Relaxed structures: RbInO2

In RbInO2, every Rb atom was replaced by Cs or Tl. Each began in the structure of RbInO2, and the atoms and the lattice relaxed within its symmetry.

RbInO2 (R-3m), relaxed in PBEsol (VASP):
{"group": "R-3m", "cell": {"a": 3.349, "c": 19.038}, "sites": [["In", "3b", 0, 0, 0.5], ["O", "6c", 0, 0, 0.2258], ["Rb", "3a", 0, 0, 0]]}

RbInO2 (R-3m), relaxed in WC (Quantum ESPRESSO):
{"group": "R-3m", "cell": {"a": 3.343, "c": 19.005}, "sites": [["In", "3b", 0, 0, 0.5], ["O", "6c", 0, 0, 0.2257], ["Rb", "3a", 0, 0, 0]]}

RbInO2 (R-3m), relaxed in r2SCAN+rVV10 (VASP):
{"group": "R-3m", "cell": {"a": 3.34, "c": 19.132}, "sites": [["In", "3b", 0, 0, 0.5], ["O", "6c", 0, 0, 0.2254], ["Rb", "3a", 0, 0, 0]]}

RbInO2 (R-3m), relaxed in PBEsol+D3 (SIESTA):
{"group": "R-3m", "cell": {"a": 3.338, "c": 18.94}, "sites": [["In", "3b", 0, 0, 0.5], ["O", "6c", 0, 0, 0.2267], ["Rb", "3a", 0, 0, 0]]}

CsInO2 (R-3m), relaxed in PBEsol (VASP):
{"group": "R-3m", "cell": {"a": 3.414, "c": 19.907}, "sites": [["Cs", "3a", 0, 0, 0], ["In", "3b", 0, 0, 0.5], ["O", "6c", 0, 0, 0.2218]]}

CsInO2 (R-3m), relaxed in WC (Quantum ESPRESSO):
{"group": "R-3m", "cell": {"a": 3.404, "c": 19.845}, "sites": [["Cs", "3a", 0, 0, 0], ["In", "3b", 0, 0, 0.5], ["O", "6c", 0, 0, 0.2219]]}

CsInO2 (R-3m), relaxed in r2SCAN+rVV10 (VASP):
{"group": "R-3m", "cell": {"a": 3.417, "c": 20.028}, "sites": [["Cs", "3a", 0, 0, 0], ["In", "3b", 0, 0, 0.5], ["O", "6c", 0, 0, 0.2212]]}

CsInO2 (R-3m), relaxed in PBEsol+D3 (SIESTA):
{"group": "R-3m", "cell": {"a": 3.401, "c": 19.765}, "sites": [["Cs", "3a", 0, 0, 0], ["In", "3b", 0, 0, 0.5], ["O", "6c", 0, 0, 0.2228]]}

TlInO2 (R-3m), unstable to distortion according to a learned potential, relaxed in r2SCAN (VASP):
{"group": "R-3m", "cell": {"a": 3.335, "c": 19.335}, "sites": [["In", "3b", 0, 0, 0.5], ["O", "6c", 0, 0, 0.224], ["Tl", "3a", 0, 0, 0]]}

TlInO2 (R-3m), unstable to distortion according to a learned potential, relaxed in PBEsol (VASP):
{"group": "R-3m", "cell": {"a": 3.324, "c": 19.177}, "sites": [["In", "3b", 0, 0, 0.5], ["O", "6c", 0, 0, 0.2246], ["Tl", "3a", 0, 0, 0]]}

TlInO2 (R-3m), unstable to distortion according to a learned potential, relaxed in r2SCAN+rVV10 (VASP):
{"group": "R-3m", "cell": {"a": 3.322, "c": 19.233}, "sites": [["In", "3b", 0, 0, 0.5], ["O", "6c", 0, 0, 0.2243], ["Tl", "3a", 0, 0, 0]]}

TlInO2 (R-3m), unstable to distortion according to a learned potential, relaxed in PBEsol+D3 (SIESTA):
{"group": "R-3m", "cell": {"a": 3.324, "c": 19.133}, "sites": [["In", "3b", 0, 0, 0.5], ["O", "6c", 0, 0, 0.2254], ["Tl", "3a", 0, 0, 0]]}

CsInO2 (R-3m), held on the lattice of RbInO2, relaxed in r2SCAN (VASP):
{"group": "R-3m", "cell": {"a": 3.353, "c": 19.222}, "sites": [["Cs", "3a", 0, 0, 0], ["In", "3b", 0, 0, 0.5], ["O", "6c", 0, 0, 0.2224]]}

CsInO2 (R-3m), held on the lattice of RbInO2, relaxed in PBEsol (VASP):
{"group": "R-3m", "cell": {"a": 3.349, "c": 19.038}, "sites": [["Cs", "3a", 0, 0, 0], ["In", "3b", 0, 0, 0.5], ["O", "6c", 0, 0, 0.2231]]}

CsInO2 (R-3m), held on the lattice of RbInO2, relaxed in r2SCAN+rVV10 (VASP):
{"group": "R-3m", "cell": {"a": 3.34, "c": 19.132}, "sites": [["Cs", "3a", 0, 0, 0], ["In", "3b", 0, 0, 0.5], ["O", "6c", 0, 0, 0.2227]]}

CsInO2 (R-3m), held on the lattice of RbInO2, relaxed in PBEsol+D3 (SIESTA):
{"group": "R-3m", "cell": {"a": 3.338, "c": 18.937}, "sites": [["Cs", "3a", 0, 0, 0], ["In", "3b", 0, 0, 0.5], ["O", "6c", 0, 0, 0.224]]}
